Relaxed structures: amorphous Zr85Ba15 oxynitride with 20% N

A learned potential made each cell by melting and quenching, and DFT then relaxed it at 0 K.

A cell of the glass, with its volume free (Ba5N12O49Zr31), relaxed in r2SCAN+rVV10:
97
Lattice="10.9204 0 0 0 10.9204 0 0 0 10.9204" pbc="T T T"
O 9.622 4.839 0.358
Zr 10.886 6.765 0.447
Ba 5.537 10.813 0.421
Zr 9.464 2.741 0.469
O 6.849 7.98 0.492
Zr 2.115 1.898 0.637
O 1.901 5.943 0.689
Zr 3.089 7.959 0.705
Ba 6.078 5.205 0.837
N 8.997 0.72 0.965
O 4.2 2.041 1.255
N 9.803 8.567 1.38
Zr 10.776 10.462 1.591
O 8.078 3.175 2.048
O 4.179 9.353 2.132
Zr 7.882 8.218 2.213
N 1.45 8.735 2.234
O 10.577 3.051 2.301
O 2.288 3.379 2.289
O 8.114 6.201 2.302
N 1.664 0.758 2.414
O 3.827 6.419 2.365
Zr 2.101 5.304 2.592
N 0.119 6.089 2.6
Zr 8.156 1.126 2.771
Zr 9.391 4.738 2.84
O 7.025 10.274 2.754
Zr 4.13 2.225 3.27
Zr 2.653 10.02 3.282
O 9.973 0.449 3.428
Zr 10.84 7.94 3.385
O 6.29 2.048 3.604
O 6.219 7.701 3.654
Zr 0.759 2.183 3.796
O 4.733 4.116 3.979
O 9.002 8.552 4.013
Zr 5.561 9.679 4.177
Zr 4.595 6.633 4.272
N 4.213 0.35 4.376
O 10.858 4.384 4.579
O 8.299 4.684 4.615
N 2.602 2.477 4.796
O 2.656 5.586 4.756
N 3.804 8.414 4.839
Zr 6.56 3.618 4.911
O 1.658 10.394 5.212
N 0.584 7.785 5.356
O 10.675 1.979 5.542
O 7.979 2.371 5.837
O 5.691 5.662 5.807
Zr 0.851 5.804 5.858
Ba 7.968 7.2 5.865
O 6.551 9.685 5.884
Ba 9.843 10.456 5.92
Zr 2.967 0.813 6.069
Zr 9.579 3.592 6.076
Zr 3.489 3.97 6.153
Zr 2.293 8.605 6.28
O 5.528 3.115 6.586
O 1.511 4.241 6.975
O 10.058 5.853 7.108
N 3.093 2.329 7.45
O 7.825 4.443 7.411
O 3.603 10.089 7.421
O 1.958 6.872 7.467
O 7.739 0.512 7.574
O 0.928 9.313 7.785
Zr 6.026 10.239 7.766
Zr 7.136 2.417 7.943
O 10.125 3.253 7.995
N 3.962 4.918 8.04
Zr 5.91 5.466 7.973
O 6.252 7.583 7.986
O 9.121 8.606 7.993
O 0.977 0.83 8.08
Zr 0.024 7.575 8.379
Zr 1.144 2.739 8.465
O 5.525 1.151 8.588
Zr 4.182 2.757 9.056
Zr 9.241 4.907 9.102
Ba 9.544 0.04 9.286
O 5.962 3.691 9.266
Zr 2.125 10.163 9.299
O 0.418 5.514 9.367
Zr 2.549 5.756 9.362
O 6.945 9.809 9.448
O 7.347 5.805 9.547
Zr 7.603 7.88 9.512
O 8.382 2.844 9.669
O 9.493 7.023 9.837
O 3.072 1.098 9.961
O 2.554 3.669 9.994
N 1.32 8.002 10.114
O 3.679 9.381 10.332
O 4.072 6.588 10.398
O 0.347 2.429 10.469
O 0.901 10.831 10.836

A cell of the glass, with its volume free (Ba6N12O48Zr30), relaxed in r2SCAN+rVV10:
96
Lattice="11.1507 0 0 0 11.1507 0 0 0 11.1507" pbc="T T T"
Zr 1.707 6.68 0.037
N 5.742 4.414 0.097
N 9.348 3.662 0.175
O 5.771 7.861 0.188
O 10.952 11.114 0.259
O 0.658 2.606 0.546
Zr 4.894 2.694 0.471
N 2.171 4.777 0.756
Zr 7.273 0.579 0.883
Zr 7.727 7.839 0.941
Ba 2.097 0.457 1.16
Zr 7.673 4.424 1.157
O 1.4 8.622 1.165
O 11.077 6.387 1.262
Zr 10.954 4.36 1.477
O 9.712 8.544 1.734
N 7.284 9.828 1.724
N 6.748 2.385 1.824
O 3.691 2.625 2.087
O 9.001 0.845 2.167
O 7.294 6.401 2.377
Ba 4.175 7.989 2.393
Zr 2.874 4.454 2.644
O 9.293 4.418 2.736
Zr 0.411 7.899 2.837
Zr 9.022 10.114 2.868
O 0.941 3.672 2.991
O 4.642 5.461 3.014
O 1.905 6.312 3.255
O 11.009 9.855 3.463
Zr 8.254 2.22 3.591
O 1.804 0.835 3.781
Zr 6.292 5.799 4.124
Ba 4.484 1.454 4.165
O 7.411 3.973 4.305
N 2.142 8.649 4.379
N 10.003 2.546 4.619
N 10.581 6.915 4.56
O 8.209 9.633 4.626
Zr 0.897 2.579 4.733
O 2.859 3.696 4.804
Zr 9.513 4.796 4.895
O 5.344 7.48 4.981
Zr 1.115 10.455 5.003
N 7.212 1.287 5.143
O 4.815 10.138 5.087
Zr 1.317 6.231 5.259
O 8.019 6.443 5.281
Zr 9.168 8.09 5.629
O 0.341 4.525 5.664
Zr 3.615 8.651 5.795
Zr 6.677 10.536 5.98
N 5.825 4.972 6.051
O 10.638 9.73 6.113
O 1.07 1.146 6.221
O 3.254 6.292 6.158
Zr 6.898 3.172 6.338
O 4.854 2.504 6.523
Zr 3.92 4.25 6.487
O 8.751 4.146 6.667
O 7.237 8.606 6.76
O 2.125 9.802 6.888
Zr 5.967 6.841 6.997
Ba 9.826 1.426 7.126
O 1.18 7.147 7.155
O 9.678 7.751 7.582
O 8.021 10.847 7.634
O 5.418 11.14 7.554
O 4.396 8.17 7.745
Zr 0.384 8.9 7.806
Ba 3.038 0.934 8.086
O 2.672 4.104 8.102
O 7.259 2.456 8.194
O 4.796 5.568 8.324
Zr 2.724 6.279 8.382
Zr 8.238 8.987 8.641
O 7.038 6.981 8.718
Zr 6.708 0.698 8.922
Ba 9.481 5.383 8.986
O 10.195 9.968 8.988
O 0.074 2.502 9.155
N 1.125 5.598 9.568
O 6.595 9.743 9.614
O 0.879 8.284 9.728
Zr 4.648 8.943 9.72
Zr 1.706 3.635 10.064
Zr 5.677 6.076 10.166
N 3.583 7.071 10.21
O 3.44 10.295 10.193
O 3.276 2.37 10.334
O 8.394 0.793 10.35
O 8.946 8.279 10.459
O 5.71 1.007 10.725
Zr 10.188 1.846 10.732
Zr 10.73 9.217 10.945
O 7.752 6.005 11.002

A cell of the glass, with its volume free (Ba5N12O49Zr31), relaxed in r2SCAN+rVV10:
97
Lattice="10.9768 0 0 0 10.9768 0 0 0 10.9768" pbc="T T T"
O 10.266 9.767 0.023
O 0.429 1.115 0.347
O 6.58 8.219 0.261
Zr 1.175 8.743 0.408
Zr 7.185 1.203 0.573
O 2.834 7.292 0.556
N 10.854 7.054 0.998
O 8.1 10.366 1.238
N 2.933 4.057 1.472
N 7.459 4.884 1.49
N 5.14 6.053 1.629
O 4.558 9.14 1.585
O 8.829 1.846 1.67
O 5.658 2.129 1.65
O 0.246 3.453 1.723
Zr 10.227 0.172 1.797
Zr 1.081 5.4 1.804
Zr 9.16 3.805 1.986
Zr 4.96 4.05 2.087
Zr 6.521 9.199 2.187
O 8.216 7.892 2.432
N 0.525 9.507 2.398
N 3.086 0.919 2.549
Zr 3.868 7.436 2.499
O 1.822 6.983 2.837
Zr 10.211 7.753 2.772
O 10.088 5.544 2.902
Zr 2.064 2.815 2.952
Zr 7.038 6.173 3.105
O 0.554 1.278 3.231
O 5.809 7.822 3.543
O 6.27 10.647 3.547
Zr 4.789 1.211 3.667
Zr 2.029 10.562 3.712
N 3.923 3.112 3.931
O 1.254 4.588 3.866
O 9.373 10.863 3.865
O 5.961 4.608 3.963
O 3 8.8 4.008
O 9.407 3.232 4.159
O 6.778 2.008 4.628
O 3.762 6.314 4.557
O 8.223 5.656 4.723
N 10.719 7.452 4.819
Zr 1.88 7.137 4.878
O 3.73 0.188 5.032
Zr 10.437 4.959 4.963
Zr 7.645 0.148 5.121
Zr 10.577 1.611 5.058
Zr 4.199 4.552 5.339
O 0.79 10.776 5.445
Zr 7.42 3.751 5.475
O 8.167 9.104 5.57
Zr 10.16 9.337 5.579
Ba 4.862 8.852 5.931
N 0.809 2.858 6.073
O 1.213 5.657 6.228
O 9.249 0.722 6.355
O 5.873 4.845 6.503
O 9.09 4.235 6.63
O 2.314 8.204 6.56
O 6.321 10.926 6.612
O 3.534 3.704 7.09
Ba 2.915 0.993 7.214
O 7.041 2.716 7.314
Ba 8.178 6.885 7.281
O 10.497 8.734 7.414
Zr 1.284 4.024 7.719
Zr 1.068 7.245 7.824
O 10.626 5.748 8.211
Zr 5.43 3.709 8.305
O 2.493 5.842 8.549
Zr 6.405 0.271 8.583
Zr 8.53 3.362 8.642
O 4.926 9.72 8.578
Ba 10.338 0.173 8.736
O 4.961 1.746 8.694
O 10.581 2.93 8.706
O 7.994 9.751 8.934
N 7.146 4.792 9.077
O 2.047 2.743 9.233
N 7.868 1.599 9.697
O 0.619 7.818 9.658
O 4.867 6.922 9.785
O 8.463 6.965 10.029
Zr 10.362 6.041 10.24
O 4.859 4.275 10.292
Zr 3.231 5.552 10.431
Zr 4.599 8.885 10.373
O 2.706 9.762 10.455
Zr 0.466 3.028 10.602
Zr 8.426 8.908 10.602
N 1.152 5.012 10.662
Zr 6.541 5.933 10.721
O 9.567 4.135 10.779
O 5.839 10.811 10.761
Ba 3.525 1.294 10.941

A cell of the glass, with its volume free (Ba6N12O48Zr30), relaxed in r2SCAN+rVV10:
96
Lattice="11.0021 0 0 0 11.0021 0 0 0 11.0021" pbc="T T T"
O 5.111 3.612 0.13
N 1.438 0.805 0.302
Zr 4.139 1.785 0.254
O 0.093 4.029 0.344
Zr 8.041 8.675 0.401
Zr 2.305 9.899 0.357
Zr 10.364 0.043 0.632
O 8.037 1.122 0.811
O 4.444 6.494 0.751
O 9.838 7.431 0.793
O 4.094 10.869 1.195
Zr 4.996 8.579 1.304
Zr 1.122 2.623 1.354
O 0.592 9.626 1.531
Zr 2.338 6.659 1.588
O 6.893 7.624 1.705
Zr 4.982 4.807 1.755
O 10.457 1.595 1.863
O 7.016 4.895 1.989
N 8.943 9.885 2.013
N 3.109 8.558 2.138
O 3.205 2.046 2.21
O 2.871 4.747 2.179
O 5.889 1.728 2.546
Zr 7.517 0.297 2.632
Zr 10.269 8.285 2.609
O 5.849 9.892 2.775
N 0.977 7.037 3.018
Zr 4.336 0.293 3.247
O 5.111 6.548 3.243
O 0.97 3.112 3.338
Zr 7.217 6.296 3.433
O 4.857 4.066 3.774
Zr 2.886 3.2 3.949
N 9.086 7.118 3.982
O 8.25 1.518 4.111
Zr 1.945 8.457 4.225
Ba 10.866 0.923 4.396
Zr 6.334 2.606 4.401
O 10.961 9.319 4.361
O 7.456 4.386 4.635
Ba 10.893 5.056 4.59
N 2.872 10.465 4.551
O 6.228 0.351 4.792
O 4.261 1.834 4.79
Zr 4.465 5.794 5.069
O 2.578 4.868 5.211
O 6.376 6.524 5.438
O 3.449 7.535 5.374
Ba 5.576 8.995 5.496
O 1.958 2.429 5.741
Zr 9.832 8.049 5.725
O 0.744 7.409 5.857
O 8.38 9.525 6.029
Zr 7.728 0.439 6.307
Zr 3.005 0.629 6.283
O 6.751 2.389 6.528
Zr 7.541 5.164 6.602
O 9.332 4.169 6.717
N 4.825 4.468 6.811
N 9.653 1.017 6.922
O 8.441 6.934 6.919
Zr 2.803 3.935 7.071
O 4.125 10.254 7.3
N 1.432 0.145 7.588
Ba 2.265 8.172 7.803
O 3.668 2.243 7.919
O 10.199 8.586 7.877
Zr 9.872 2.717 7.961
Zr 5.756 2.947 8.131
N 6.998 10.711 8.077
O 5.832 8.312 8.168
Zr 7.847 8.595 8.177
Zr 10.57 10.59 8.243
O 0.935 3.294 8.303
O 2.589 5.47 8.416
O 6.856 4.64 8.491
O 8.198 2.511 9.113
O 10.56 5.733 9.144
Zr 5.063 10.186 9.093
Zr 1.764 1.471 9.258
Ba 4.986 6.253 9.297
O 10.642 1.254 9.521
O 3.396 0.316 9.802
O 5.669 1.338 9.751
Zr 1.186 4.847 9.829
N 8.26 7.406 9.757
O 0.863 9.311 9.833
Zr 7.714 0.695 9.906
Zr 10.459 7.628 9.863
N 9.131 10.066 9.994
O 3.942 8.805 10.334
O 2.531 3.06 10.547
O 1.443 6.696 10.754
O 6.383 9.768 10.83
Ba 8.474 4.673 10.86

A cell of the glass, with its volume free (Ba5N12O49Zr31), relaxed in r2SCAN+rVV10:
97
Lattice="11.0235 0 0 0 11.0235 0 0 0 11.0235" pbc="T T T"
O 4.152 0.839 0.331
O 3.334 9.07 0.264
O 9.814 1.171 0.41
Zr 8.352 3.017 0.413
O 6.433 3.992 0.533
O 1.195 4.331 0.56
O 8.572 5.296 0.607
O 3.125 6.317 0.68
Zr 5.301 8.604 0.797
Zr 1.607 8.036 0.878
N 0.74 9.884 0.856
Zr 10.487 5.632 1.088
Zr 6.059 0.688 1.21
Zr 3.393 2.564 1.248
N 1.501 1.683 1.304
O 10.147 3.445 1.393
Zr 6.776 5.892 1.448
O 7.402 7.971 1.441
O 7.545 1.849 1.945
O 10.152 7.441 1.921
Zr 10.774 0.226 2.014
O 5.517 10.077 2.247
O 5.116 7.262 2.405
O 4.942 2.019 2.577
Zr 3.554 6.058 2.669
O 9.267 10.052 2.712
Zr 0.731 3.283 2.822
O 2.876 3.972 2.835
O 2.143 7.457 2.781
O 5.687 4.865 2.953
Zr 8.54 8.232 3.12
O 11.012 5.13 3.199
O 7.889 6.104 3.296
Zr 6.615 2.933 3.471
O 10.577 1.736 3.642
O 1.243 10.708 3.637
O 8.478 3.645 3.915
Zr 9.399 5.46 4.564
O 6.849 8.143 4.559
Ba 4.844 10.007 4.648
N 7.216 1.348 4.738
O 4.013 5.847 4.746
O 9.658 7.478 4.72
Zr 3.623 3.471 4.842
Zr 6.259 6.17 4.836
Ba 1.033 8.374 4.89
N 1.546 2.942 4.977
Zr 1.051 0.917 5.11
Zr 9.046 2.113 5.231
O 5.729 3.726 5.282
O 4.154 1.616 5.545
O 10.097 3.975 5.94
O 7.901 5.587 6
O 10.363 0.76 6.27
O 1.397 6.211 6.303
O 3.42 8.352 6.386
Zr 6.155 1.855 6.459
O 3.083 4.236 6.646
Ba 8.268 9.009 6.712
O 1.804 10.803 6.659
Zr 0.905 4.406 6.791
O 5.617 6.706 6.768
Zr 3.609 6.216 6.898
N 8.045 2.635 7.077
O 10.81 8.699 7.327
N 6.716 0.139 7.59
Zr 8.689 4.49 7.816
Ba 2.824 2.006 7.941
O 10.403 5.612 7.891
Zr 0.253 10.626 8.05
Zr 3.219 8.956 8.275
O 5.198 2.209 8.351
Zr 0.486 7.213 8.526
N 2.544 6.959 8.606
O 9.368 10.657 8.715
Zr 8.388 1.381 8.759
O 1.272 3.975 8.807
O 7.032 4.919 8.842
O 4.445 5.306 8.785
Zr 6.202 6.885 8.824
O 7.983 7.612 8.785
O 5.148 8.733 8.886
O 3.569 10.863 9
Zr 5.593 0.078 9.223
O 1.376 9.326 9.259
N 0.972 1.007 9.483
N 9.376 3.138 9.519
Zr 5.537 3.678 9.7
Zr 2.563 5.241 10.084
N 6.932 1.611 10.264
Zr 0.245 2.62 10.548
N 3.672 3.515 10.546
N 0.452 6.797 10.588
O 5.819 6.783 10.848
Ba 9.094 9.008 10.784
Zr 2.184 10.938 10.808
O 6.416 10.079 10.87

A cell of the glass, with its volume free (Ba6N14O51Zr33), relaxed in r2SCAN+rVV10:
104
Lattice="11.3433 0 0 0 11.3433 0 0 0 11.3433" pbc="T T T"
O 6.813 7.093 0.036
Zr 7.076 3.623 0.137
N 0.724 8.461 0.055
O 3.859 10.965 0.071
Zr 3.148 9.208 0.163
O 8.89 9.413 0.21
Ba 1.313 0.561 0.27
O 8.402 1.544 0.386
Zr 8.691 6.965 0.766
O 8.502 5.023 0.925
Zr 1.933 4.202 1.1
O 6.592 10.59 1.123
Zr 5.327 6.297 1.185
O 3.281 5.709 1.346
O 4.503 8.28 1.534
Ba 4.428 1.603 1.626
Zr 8.499 11.09 1.557
O 5.899 4.431 1.797
O 2.172 9.979 1.995
O 1.839 2.353 2.067
Zr 0.355 8.716 2.15
Ba 9.926 3.366 2.33
O 7.4 7.887 2.298
N 10.141 7.257 2.441
N 10.207 10.108 2.591
Zr 5.888 9.38 2.657
O 6.467 2.187 2.919
O 9.071 1.098 3.104
N 1.125 4.76 3.108
O 4.843 10.968 3.33
O 4.962 6.268 3.373
O 7.596 10.487 3.377
Zr 2.819 5.925 3.485
N 1.353 7.482 3.59
Zr 8.737 8.574 3.704
O 7.862 4.437 3.758
Zr 2.913 10.587 3.802
O 3.698 3.893 3.936
Zr 5.904 4.039 3.856
Zr 1.818 2.891 4.105
Zr 11.015 6.244 4.086
Zr 7.357 1.07 4.3
O 11.338 1.866 4.361
Zr 10.563 11.23 4.351
O 2.81 1.114 4.499
O 0.97 10.095 4.466
N 6.34 8.622 4.753
O 3.586 9.019 4.846
O 10.289 4.456 4.933
N 9.126 7.016 4.97
Zr 5.08 7.065 5.311
O 6.375 2.611 5.427
N 9.471 9.753 5.419
Zr 8.317 5.198 5.545
Zr 1.732 8.266 5.516
O 6.228 5.434 5.65
N 2.965 6.423 5.611
O 8.995 1.358 5.683
O 1.306 3.434 6.068
O 0.106 7.2 6.137
O 6.897 0.191 6.227
Zr 10.65 2.751 6.198
Zr 6.148 9.672 6.515
Zr 9.618 7.991 6.741
O 11.025 0.521 6.813
Ba 3.546 1.458 6.93
N 8.79 3.735 6.963
O 1.946 9.767 7.025
Zr 9.047 11.023 7.125
O 4.997 8.004 7.169
Zr 7.293 2.324 7.315
Zr 2.473 5.445 7.435
O 8.671 6.319 7.521
O 7.798 9.217 7.589
O 4.661 10.508 7.795
O 10.445 9.472 8.13
O 5.495 2.61 8.199
O 2.711 3.553 8.338
O 4.263 5.417 8.331
Zr 3.425 8.931 8.347
Zr 0.782 10.928 8.306
O 10.668 2.854 8.435
O 0.434 5.141 8.441
O 2.093 7.19 8.484
N 8.221 0.907 8.553
Zr 9.572 4.794 8.631
O 1.592 1.265 8.94
Ba 6.426 6.762 8.935
Zr 1.047 3.299 9.519
Zr 4.446 3.684 9.576
O 2.116 9.907 9.629
N 8.334 3.679 9.787
Zr 9.476 1.814 9.985
Ba 6.085 11.162 10.02
O 10.695 11.218 9.98
Zr 0.644 6.651 10.064
N 9.928 7.023 10.062
O 4.344 8.399 10.056
Zr 10.325 9.14 10.294
O 5.577 4.967 10.706
O 5.654 2.355 10.844
O 2.888 3.12 10.913
O 11.161 2.457 11.025
N 0.761 4.945 11.037
